Relaxed structures: P41212 Ti5Si4(100) on P-6m2 WC(10-10)

1 cell of Ti5Si4(100) on 10 of WC(10-10), with [010] along [2-423]; the film is strained by +5.0% and −3.4% in the plane and +0.0% along its normal. The learned potential PET-MAD placed the film on the substrate, for up to three pairs of terminations. DFT then relaxed up to 6 Å on each side of the interface, with the rest of the substrate held and the rest of the film rigid, and the same atoms of each slab alone.

The interface (50 C, 32 Si, 40 Ti and 50 W atoms), relaxed in r2SCAN+rVV10:
172
Lattice="2.8329 5.8098 0 -11.3315 5.8098 0 0 0 38.4" pbc="T T F"
W -2.835 2.905 6.985
W -0.002 2.905 6.985
W -8.501 5.809 6.985
W -5.668 5.809 6.985
W -2.835 5.809 6.985
W -0.002 5.809 6.985
W 2.831 5.809 6.985
W -8.501 8.714 6.985
W -5.668 8.714 6.985
W -2.835 8.714 6.985
C -1.42 1.452 7.712
C -7.086 4.357 7.712
C -4.253 4.357 7.712
C -1.42 4.357 7.712
C 1.413 4.357 7.712
C -9.918 7.262 7.712
C -7.086 7.262 7.712
C -4.253 7.262 7.712
C -1.42 7.262 7.712
C -7.086 10.167 7.712
W -0.002 1.453 9.416
W -8.5 4.357 9.416
W -5.667 4.357 9.416
W -2.834 4.357 9.416
W -0.001 4.357 9.416
W -8.5 7.262 9.416
W -5.667 7.262 9.416
W -2.834 7.262 9.416
W -0.002 7.262 9.416
W -8.5 10.167 9.416
C -4.254 2.905 10.272
C -1.422 2.905 10.272
C 1.411 2.905 10.272
C -9.92 5.81 10.272
C -7.087 5.81 10.272
C -4.254 5.81 10.272
C -1.422 5.81 10.272
C 1.411 5.81 10.272
C -7.087 8.715 10.272
C -4.254 8.715 10.272
W 0 0 11.946
W -5.666 2.905 11.946
W -2.833 2.905 11.946
W 0 2.905 11.946
W -8.499 5.81 11.946
W -5.666 5.81 11.946
W -2.833 5.81 11.946
W 0 5.81 11.946
W -8.499 8.715 11.946
W -5.666 8.715 11.946
C -1.416 1.452 12.785
C -7.082 4.357 12.785
C -4.249 4.357 12.785
C -1.416 4.357 12.785
C 1.416 4.357 12.785
C -9.915 7.262 12.785
C -7.082 7.262 12.785
C -4.249 7.262 12.785
C -1.416 7.262 12.785
C -7.082 10.167 12.785
W -5.665 4.353 14.437
W -5.666 7.271 14.435
W 0 1.446 14.482
W -2.832 1.452 14.466
W 0.002 4.349 14.469
W -2.83 4.364 14.457
W -8.508 7.267 14.472
W -2.827 7.27 14.462
W -8.501 10.157 14.48
W -5.674 10.169 14.454
C -7.102 5.816 15.236
C -4.249 2.917 15.302
C -1.414 2.911 15.311
C -9.923 5.805 15.328
C -4.218 5.824 15.268
C -1.421 5.81 15.307
C 1.427 5.79 15.309
C -7.096 8.711 15.307
C -4.242 8.717 15.286
C -9.912 8.704 15.35
W -5.659 5.8 16.836
W -0.018 5.776 16.949
W -5.659 8.699 16.937
W -5.678 2.948 16.998
W 0.001 2.913 17.023
W -2.856 2.955 16.96
W -8.474 5.776 16.969
W -2.842 5.818 17.027
W -8.503 11.571 17.022
W -8.498 8.687 17.072
C -1.461 1.442 17.647
C -7.081 4.378 17.633
C -6.985 7.172 17.75
C -4.267 4.46 17.828
C -4.174 7.341 17.813
C -1.494 7.282 17.816
C -6.991 10.157 17.804
C 1.407 4.295 17.907
C -1.471 4.352 17.896
C -9.946 7.216 17.974
Si -0.127 7.314 19.056
Ti -5.132 6.183 19.226
Ti -0.45 1.484 19.369
Si -9.721 5.696 19.429
Si -7.127 8.04 19.401
Ti -0.102 4.738 19.483
Ti -4.999 9.678 19.463
Ti -3.018 4.073 19.63
Ti -2.606 7.344 19.936
Ti -9.586 8.547 19.892
Si -5.562 4.177 20.567
Si 2.232 5.179 20.61
Si -0.77 3.009 21.244
Si -5.464 7.629 21.19
Ti 0.381 6.955 21.404
Ti -7.166 9.621 21.398
Si -1.673 5.269 21.489
Ti -7.625 6.143 21.464
Si -4.145 3.051 22.082
Ti 0.429 0.93 22.506
Ti 0.779 4.441 22.48
Ti -4.306 5.659 22.482
Ti -3.936 9.051 22.505
Si -8.813 8.263 22.693
Si -8.9 4.704 23.392
Ti -1.544 6.775 23.43
Ti -1.918 3.273 23.573
Ti -6.319 7.921 23.6
Si -6.638 5.377 23.803
Si 1.07 6.41 23.875
Si 0.849 2.916 24.429
Si -3.831 7.564 24.462
Ti -4.877 3.557 24.653
Si -2.987 5.316 24.842
Ti -8.687 6.77 24.768
Ti -8.252 10.157 24.786
Si -3.137 1.735 25.49
Ti -0.555 1.494 25.834
Ti -0.205 4.913 25.81
Ti -5.365 6.126 25.789
Ti -4.99 9.623 25.774
Si -7.09 8.107 26.101
Si -9.804 5.842 26.705
Ti -3.023 3.831 26.798
Ti -2.606 7.264 26.817
Ti -9.569 8.445 26.895
Si 2.081 5.165 27.122
Si -5.647 4.115 27.172
Si -0.697 3.04 27.739
Si -5.379 7.689 27.775
Ti 0.354 7.02 27.97
Ti -7.591 6.213 28.073
Ti -7.19 9.618 28.11
Si -1.555 5.284 28.204
Si -4.271 2.986 28.833
Ti -4.364 5.623 29.033
Ti -10.869 6.698 28.953
Ti 0.837 4.442 29.173
Si -8.806 8.211 29.35
Ti -3.996 9.099 29.253
Ti -1.969 3.33 29.967
Si -8.922 4.845 30.084
Ti -1.431 6.716 30.216
Ti -6.349 8.022 30.302
Si -6.589 5.528 30.538
Si 1.212 6.59 30.509
Si 0.701 2.625 30.999
Ti -8.426 10.094 31.011
Si -3.82 7.337 31.097
Ti -4.973 3.596 31.233
Si -3.016 5.154 31.425
Ti -8.628 6.917 31.433

The strained slab of P41212 Ti5Si4(100) alone (32 Si and 40 Ti atoms), relaxed in r2SCAN+rVV10:
72
Lattice="2.8329 5.8098 0 -11.3315 5.8098 0 0 0 25.6" pbc="T T F"
Si -0.479 7.326 6.458
Ti -0.757 1.559 6.788
Ti -4.975 6.226 6.801
Ti -0.212 4.873 7.107
Si -6.967 7.794 7.074
Ti -4.973 9.499 7.227
Si -9.785 5.961 7.592
Ti -3.003 3.736 7.662
Ti -9.572 8.453 7.89
Ti -2.638 7.375 8.035
Si 2.155 5.201 8.065
Si -5.557 4.298 8.187
Si -0.707 2.971 8.784
Si -5.364 7.563 8.838
Ti 0.336 6.99 9.005
Ti -7.127 9.57 8.973
Ti -7.598 6.153 9.14
Si -1.628 5.218 9.206
Si -4.197 3.061 9.815
Ti 0.449 0.94 10.074
Ti 0.832 4.43 10.083
Ti -3.961 9.095 10.141
Ti -4.309 5.648 10.184
Si -8.771 8.277 10.399
Si -8.913 4.69 11.039
Ti -1.537 6.763 11.106
Ti -1.924 3.274 11.158
Ti -6.298 7.909 11.279
Si -6.652 5.373 11.483
Si 1.079 6.427 11.488
Si 0.853 2.918 12.087
Si -3.828 7.566 12.12
Ti -4.873 3.56 12.31
Ti -8.683 6.772 12.425
Ti -8.248 10.16 12.444
Si -2.983 5.319 12.499
Si -3.133 1.738 13.148
Ti -5.362 6.128 13.447
Ti -4.986 9.625 13.432
Ti -0.551 1.496 13.491
Ti -0.202 4.916 13.468
Si -7.087 8.11 13.758
Si -9.801 5.844 14.362
Ti -3.019 3.834 14.456
Ti -2.602 7.266 14.475
Ti -9.565 8.447 14.553
Si -5.644 4.117 14.83
Si 2.084 5.167 14.779
Si -0.693 3.043 15.396
Si -5.375 7.692 15.433
Ti 0.357 7.022 15.627
Ti -7.587 6.216 15.731
Ti -7.187 9.621 15.768
Si -1.552 5.286 15.862
Si -4.267 2.988 16.491
Ti -10.866 6.7 16.61
Ti -4.36 5.625 16.691
Ti 0.841 4.444 16.83
Ti -3.993 9.102 16.91
Si -8.803 8.214 17.007
Ti -1.965 3.333 17.625
Si -8.918 4.847 17.742
Ti -1.428 6.718 17.874
Ti -6.345 8.025 17.96
Si -6.586 5.53 18.196
Si 1.216 6.593 18.166
Si 0.705 2.627 18.656
Ti -8.422 10.097 18.669
Si -3.816 7.34 18.754
Ti -4.97 3.599 18.891
Si -3.012 5.157 19.083
Ti -8.624 6.919 19.09

The interface (50 C, 32 Si, 40 Ti and 50 W atoms), relaxed in r2SCAN+rVV10:
172
Lattice="2.8329 5.8098 0 -11.3315 5.8098 0 0 0 38.4" pbc="T T F"
W -2.835 2.905 6.955
W -0.002 2.905 6.955
W -8.501 5.809 6.955
W -5.668 5.809 6.955
W -2.835 5.809 6.955
W -0.002 5.809 6.955
W 2.831 5.809 6.955
W -8.501 8.714 6.955
W -5.668 8.714 6.955
W -2.835 8.714 6.955
C -1.42 1.452 7.681
C -7.086 4.357 7.681
C -4.253 4.357 7.681
C -1.42 4.357 7.681
C 1.413 4.357 7.681
C -9.918 7.262 7.681
C -7.086 7.262 7.681
C -4.253 7.262 7.681
C -1.42 7.262 7.681
C -7.086 10.167 7.681
W -0.002 1.453 9.386
W -8.5 4.357 9.386
W -5.667 4.357 9.386
W -2.834 4.357 9.386
W -0.001 4.357 9.386
W -8.5 7.262 9.386
W -5.667 7.262 9.386
W -2.834 7.262 9.386
W -0.002 7.262 9.386
W -8.5 10.167 9.386
C -4.254 2.905 10.242
C -1.422 2.905 10.242
C 1.411 2.905 10.242
C -9.92 5.81 10.242
C -7.087 5.81 10.242
C -4.254 5.81 10.242
C -1.422 5.81 10.242
C 1.411 5.81 10.242
C -7.087 8.715 10.242
C -4.254 8.715 10.242
W 0 0 11.916
W -5.666 2.905 11.916
W -2.833 2.905 11.916
W 0 2.905 11.916
W -8.499 5.81 11.916
W -5.666 5.81 11.916
W -2.833 5.81 11.916
W 0 5.81 11.916
W -8.499 8.715 11.916
W -5.666 8.715 11.916
C -1.416 1.452 12.755
C -7.082 4.357 12.755
C -4.249 4.357 12.755
C -1.416 4.357 12.755
C 1.416 4.357 12.755
C -9.915 7.262 12.755
C -7.082 7.262 12.755
C -4.249 7.262 12.755
C -1.416 7.262 12.755
C -7.082 10.167 12.755
W -2.834 1.456 14.444
W 0.001 1.46 14.423
W -5.669 4.353 14.44
W -2.835 4.358 14.439
W -0.002 4.364 14.435
W -8.493 7.26 14.417
W -5.668 7.256 14.437
W -2.836 7.263 14.439
W -8.496 10.17 14.41
W -5.661 10.16 14.427
C 1.412 2.914 15.239
C -9.903 5.808 15.24
C -4.249 2.908 15.281
C -1.41 2.912 15.273
C -7.073 5.801 15.273
C -4.27 5.809 15.277
C -1.408 5.814 15.287
C 1.413 5.816 15.262
C -7.067 8.711 15.264
C -4.263 8.708 15.279
W -0.008 2.92 16.938
W -8.483 5.785 16.921
W -2.842 5.82 16.933
W -8.509 8.717 16.876
W -8.491 11.602 16.89
W -2.815 2.931 16.961
W -5.698 5.811 16.986
W 0.019 5.816 16.981
W -5.688 8.72 16.987
W -2.844 8.713 16.954
C -9.918 7.261 17.651
C -7.013 10.217 17.735
C -1.388 1.488 17.844
C -7.122 4.33 17.849
C -4.253 4.346 17.777
C 1.449 4.343 17.774
C -1.408 4.353 17.798
C -7.069 7.277 17.824
C -4.3 7.26 17.758
C -1.424 7.264 17.799
Si -8.565 7.388 19.066
Si 0.302 1.118 19.156
Si -4.182 5.726 19.211
Ti -8.34 10.008 19.22
Si -3.937 8.738 19.341
Ti -4.22 2.857 19.397
Ti -1.618 5.757 19.399
Ti -8.496 4.785 19.638
Si 0.532 6.75 19.58
Ti -1.268 3.029 19.715
Si 0.686 4.416 19.73
Ti -6.125 7.464 19.989
Si -2.962 4.47 21.043
Ti -5.59 4.601 21.132
Ti 2.279 5.837 21.223
Ti -9.59 8.2 21.29
Ti -3.226 7.045 21.383
Si -7.352 9.672 21.472
Ti -3.086 2.128 21.91
Si -7.687 5.995 21.895
Ti -4.987 9.22 22.243
Ti -0.605 4.695 22.255
Si -0.552 2.096 22.446
Si -5.47 6.69 22.513
Si -5.378 3.105 23.122
Si -9.174 10.091 23.145
Ti -3.652 4.915 23.405
Ti -7.439 8.079 23.408
Ti -9.779 5.709 23.496
Si -1.709 6.687 23.542
Si -1.89 3.079 24.152
Ti -6.576 5.157 24.436
Ti 0.692 2.837 24.495
Ti 1.041 6.257 24.471
Ti -4.119 7.469 24.45
Si -5.844 9.451 24.762
Si -8.565 7.218 25.416
Ti -4.2 2.804 25.492
Ti -1.768 5.173 25.457
Ti -8.328 9.807 25.601
Si -4.38 5.47 25.829
Si -10.818 6.529 25.803
Si 0.526 4.369 26.426
Si -4.12 9.002 26.414
Ti -1.245 2.557 26.626
Ti -6.345 7.559 26.748
Ti -8.788 5.139 26.76
Si -0.307 6.622 26.854
Si -3.004 4.358 27.509
Ti -9.624 8.087 27.699
Ti -5.581 4.618 27.842
Ti 2.073 5.745 27.786
Ti -3.071 6.994 27.804
Si -7.536 9.577 28.092
Si -7.661 6.112 28.69
Ti -0.68 4.683 28.771
Ti -3.054 2.26 28.874
Ti -5.05 9.275 28.887
Si -0.426 2.014 29.059
Si -5.361 6.752 29.12
Si 1.993 4.135 29.74
Si -5.39 3.053 29.826
Ti -9.927 5.668 29.883
Ti -3.627 4.929 30.013
Ti -7.404 8.138 30.189
Si -1.799 6.621 30.301
Ti 1.145 6.346 30.676
Si -1.591 3.165 30.819
Ti -6.54 5.156 30.788
Ti 0.849 2.453 31.115
Ti -4.317 7.607 31.134
Si -5.814 9.695 31.395

The strained slab of P41212 Ti5Si4(100) alone (32 Si and 40 Ti atoms), relaxed in r2SCAN+rVV10:
72
Lattice="2.8329 5.8098 0 -11.3315 5.8098 0 0 0 25.92" pbc="T T F"
Ti -1.849 5.138 6.627
Si -8.399 7.401 6.694
Ti -8.469 9.902 6.881
Si -10.583 6.703 7.003
Si -4.239 5.799 7.086
Ti -4.254 3.002 7.161
Si 0.44 4.367 7.595
Si -4.175 8.914 7.621
Ti -1.326 2.624 7.81
Ti -8.649 5.121 7.821
Si -0.426 6.614 8.024
Ti -6.354 7.643 8.149
Si -2.955 4.52 8.745
Ti 2.079 5.861 8.864
Ti -5.548 4.673 8.985
Ti -3.063 7.09 9.147
Ti -9.64 8.223 9.052
Si -7.52 9.741 9.257
Si -7.675 6.113 9.894
Ti -3.131 2.375 9.954
Ti -0.681 4.734 10.054
Ti -5.05 9.324 10.149
Si -0.542 2.033 10.346
Si -5.416 6.775 10.393
Si 2.1 4.373 10.945
Si -5.404 3.195 11.01
Ti -3.618 5.001 11.21
Ti -9.85 5.792 11.308
Ti -7.446 8.21 11.272
Si -1.713 6.763 11.412
Si -1.888 3.167 12.017
Ti -6.573 5.245 12.3
Ti 1.044 6.345 12.336
Ti -4.116 7.557 12.315
Ti 0.694 2.925 12.36
Si -5.841 9.539 12.627
Ti -1.765 5.261 13.322
Si -8.562 7.305 13.28
Ti -4.197 2.892 13.357
Ti -8.325 9.894 13.466
Si -4.377 5.558 13.694
Si -10.815 6.617 13.668
Si 0.529 4.457 14.291
Si -4.118 9.09 14.278
Ti -1.242 2.644 14.491
Ti -8.786 5.227 14.625
Ti -6.343 7.646 14.613
Si -0.304 6.71 14.719
Si -3.002 4.446 15.374
Ti -9.621 8.175 15.564
Ti -5.578 4.705 15.707
Ti 2.075 5.833 15.651
Ti -3.068 7.081 15.669
Si -7.533 9.664 15.957
Ti -0.677 4.77 16.635
Si -7.658 6.2 16.555
Ti -3.051 2.348 16.739
Ti -5.048 9.362 16.752
Si -0.424 2.102 16.924
Si -5.358 6.839 16.985
Si 1.996 4.223 17.605
Si -5.387 3.14 17.691
Ti -9.925 5.756 17.748
Ti -3.624 5.017 17.878
Ti -7.401 8.226 18.053
Si -1.797 6.709 18.166
Ti 1.148 6.433 18.541
Si -1.588 3.253 18.684
Ti -6.537 5.244 18.653
Ti 0.852 2.541 18.98
Ti -4.314 7.694 18.999
Si -5.811 9.783 19.26

The interface (50 C, 32 Si, 40 Ti and 50 W atoms), relaxed in r2SCAN+rVV10:
172
Lattice="2.8329 5.8098 0 -11.3315 5.8098 0 0 0 38.4" pbc="T T F"
W -2.835 2.905 6.657
W -0.002 2.905 6.657
W -8.501 5.809 6.657
W -5.668 5.809 6.657
W -2.835 5.809 6.657
W -0.002 5.809 6.657
W 2.831 5.809 6.657
W -8.501 8.714 6.657
W -5.668 8.714 6.657
W -2.835 8.714 6.657
C -1.42 1.452 7.383
C -7.086 4.357 7.383
C -4.253 4.357 7.383
C -1.42 4.357 7.383
C 1.413 4.357 7.383
C -9.918 7.262 7.383
C -7.086 7.262 7.383
C -4.253 7.262 7.383
C -1.42 7.262 7.383
C -7.086 10.167 7.383
W -0.002 1.453 9.088
W -8.5 4.357 9.088
W -5.667 4.357 9.088
W -2.834 4.357 9.088
W -0.001 4.357 9.088
W -8.5 7.262 9.088
W -5.667 7.262 9.088
W -2.834 7.262 9.088
W -0.002 7.262 9.088
W -8.5 10.167 9.088
C -4.254 2.905 9.944
C -1.422 2.905 9.944
C 1.411 2.905 9.944
C -9.92 5.81 9.944
C -7.087 5.81 9.944
C -4.254 5.81 9.944
C -1.422 5.81 9.944
C 1.411 5.81 9.944
C -7.087 8.715 9.944
C -4.254 8.715 9.944
W 0 0 11.618
W -5.666 2.905 11.618
W -2.833 2.905 11.618
W 0 2.905 11.618
W -8.499 5.81 11.618
W -5.666 5.81 11.618
W -2.833 5.81 11.618
W 0 5.81 11.618
W -8.499 8.715 11.618
W -5.666 8.715 11.618
C -1.416 1.452 12.456
C -7.082 4.357 12.456
C -4.249 4.357 12.456
C -1.416 4.357 12.456
C 1.416 4.357 12.456
C -9.915 7.262 12.456
C -7.082 7.262 12.456
C -4.249 7.262 12.456
C -1.416 7.262 12.456
C -7.082 10.167 12.456
W 0.009 1.446 14.127
W 0.003 4.342 14.114
W -5.672 4.373 14.142
W -2.843 4.363 14.104
W -2.841 7.27 14.126
W -0.004 7.253 14.095
W -8.489 10.154 14.143
W -8.49 4.36 14.161
W -8.487 7.267 14.158
W -5.663 7.276 14.16
C -4.282 2.907 14.926
C -1.413 2.894 14.921
C -1.432 5.803 14.928
C 1.433 5.792 14.935
C -9.893 5.81 14.978
C -7.063 5.829 15.012
C -4.26 5.828 14.976
C -9.912 8.711 14.995
C -7.066 8.719 15.02
C -4.243 8.727 15.015
W -2.857 2.902 16.512
W 0.005 5.783 16.538
W -0.017 2.904 16.649
W -2.846 5.797 16.64
W 2.827 5.797 16.622
W -5.667 2.912 16.684
W -8.468 5.841 16.687
W -5.656 5.847 16.695
W -8.497 8.732 16.718
W -5.657 8.748 16.729
C -4.26 4.374 17.343
C -1.399 1.401 17.366
C -1.561 4.284 17.351
C -1.444 7.21 17.376
C -7.036 4.448 17.539
C -9.929 7.291 17.481
C -7.061 10.171 17.488
C 1.325 4.354 17.614
C -7.081 7.319 17.639
C -4.191 7.273 17.59
Si -2.833 1.616 18.587
Si -9.853 5.877 18.907
Ti -0.572 4.859 18.961
Ti -3.285 4.044 19.079
Ti 1.293 2.76 19.245
Si -6 3.983 19.158
Ti 1.822 5.852 19.2
Ti -2.578 7.242 19.304
Si -5.08 7.489 19.292
Ti -7.08 9.027 19.319
Ti -7.365 6.108 19.484
Si -1.143 2.768 20.254
Ti -0.157 7.024 20.844
Si -2.104 5.241 20.906
Si -8.574 10.151 21.117
Si -4.614 3.187 21.219
Ti -4.397 9.081 21.318
Si -9.025 7.809 21.411
Ti -4.751 5.761 21.485
Ti 0.314 4.41 21.628
Ti -0.092 1.074 21.866
Si -6.506 10.521 22.308
Ti -2.067 6.926 22.622
Ti -6.801 8.023 22.593
Ti -2.373 3.309 22.735
Si -7.092 5.486 22.696
Si 0.556 6.377 23.108
Si -4.373 7.676 23.46
Si 0.41 3.002 23.612
Ti -5.403 3.681 23.698
Ti -9.161 6.822 23.787
Si -3.503 5.417 23.938
Ti -8.765 10.301 23.929
Si -0.821 7.645 24.587
Ti -1.071 1.594 24.931
Ti -0.722 5.014 24.907
Ti -5.882 6.226 24.886
Ti -5.506 9.723 24.871
Si -7.607 8.208 25.198
Ti -3.531 3.929 25.893
Si -10.328 5.974 25.851
Ti -3.13 7.371 25.927
Ti 1.241 2.753 26.036
Si -6.136 4.219 26.251
Si 1.555 5.275 26.251
Si -5.892 7.771 26.834
Si -1.212 3.152 26.868
Ti -0.162 7.134 27.085
Ti -8.115 6.319 27.159
Ti -7.729 9.7 27.193
Si -2.069 5.397 27.316
Si -4.776 3.103 27.947
Ti -0.063 0.988 28.102
Ti -4.874 5.765 28.199
Ti 0.323 4.556 28.344
Ti -4.525 9.189 28.259
Si -9.33 8.306 28.503
Ti -2.497 3.489 29.11
Si -9.444 4.882 29.124
Ti -1.934 6.817 29.337
Ti -6.816 8.038 29.305
Si -7.142 5.525 29.503
Si 0.679 6.731 29.64
Si 0.224 2.698 30.139
Si -4.307 7.61 30.245
Ti -8.801 10.049 30.305
Ti -5.472 3.734 30.389
Ti -9.092 6.907 30.623
Si -3.62 5.377 30.663
Ti -5.434 9.727 31.196
Ti -6.081 6.324 31.533
Si -7.505 8.433 31.844

The strained slab of P41212 Ti5Si4(100) alone (32 Si and 40 Ti atoms), relaxed in r2SCAN+rVV10:
72
Lattice="2.8329 5.8098 0 -11.3315 5.8098 0 0 0 28" pbc="T T F"
Si -0.824 7.436 6.986
Ti -1.135 1.772 7.37
Ti -0.572 5.008 7.69
Ti -3.372 3.814 8.196
Si -10.212 6.209 8.248
Ti 1.294 2.866 8.47
Si 1.778 5.387 8.64
Ti -2.842 7.569 8.631
Si -5.808 4.499 8.715
Si -5.9 7.684 9.267
Si -1.118 3.146 9.384
Ti -7.502 9.74 9.496
Ti -0.074 7.169 9.573
Si -2.052 5.38 9.756
Ti -8.094 6.383 9.779
Si -4.585 3.28 10.391
Ti 0.416 4.623 10.648
Ti -4.372 9.222 10.582
Ti 0.002 1.147 10.675
Ti -4.725 5.858 10.756
Si -9.181 8.49 10.926
Si -9.333 4.855 11.564
Ti -1.942 6.952 11.646
Ti -2.315 3.456 11.747
Ti -6.717 8.077 11.805
Si -7.067 5.526 12.024
Si 0.658 6.605 12.054
Si 0.451 3.104 12.637
Si -4.237 7.756 12.644
Ti -5.281 3.747 12.862
Ti -9.096 6.946 12.941
Si -3.393 5.501 13.041
Ti -8.678 10.347 12.99
Si -3.544 1.92 13.689
Ti -0.961 1.679 14.033
Ti -0.612 5.098 14.009
Ti -5.772 6.311 13.988
Ti -5.396 9.808 13.973
Si -7.497 8.293 14.3
Ti -3.421 4.014 14.995
Si -10.218 6.059 14.953
Ti -3.02 7.455 15.029
Ti 1.351 2.838 15.139
Si -6.026 4.304 15.353
Si 1.665 5.36 15.353
Si -5.782 7.856 15.936
Si -1.102 3.237 15.97
Ti -0.052 7.219 16.188
Ti -8.005 6.404 16.261
Ti -7.619 9.785 16.295
Si -1.959 5.482 16.418
Si -4.666 3.188 17.049
Ti 0.047 1.073 17.204
Ti -4.764 5.85 17.301
Ti 0.433 4.641 17.446
Ti -4.415 9.273 17.361
Si -9.22 8.39 17.606
Ti -2.387 3.574 18.212
Si -9.335 4.966 18.227
Ti -1.824 6.902 18.44
Ti -6.706 8.123 18.407
Si -7.032 5.61 18.605
Si 0.789 6.816 18.742
Si 0.334 2.783 19.241
Si -4.197 7.695 19.348
Ti -8.691 10.134 19.407
Ti -5.362 3.819 19.491
Ti -8.982 6.992 19.725
Si -3.51 5.462 19.766
Ti -5.324 9.811 20.298
Ti -5.971 6.409 20.636
Si -7.395 8.518 20.946
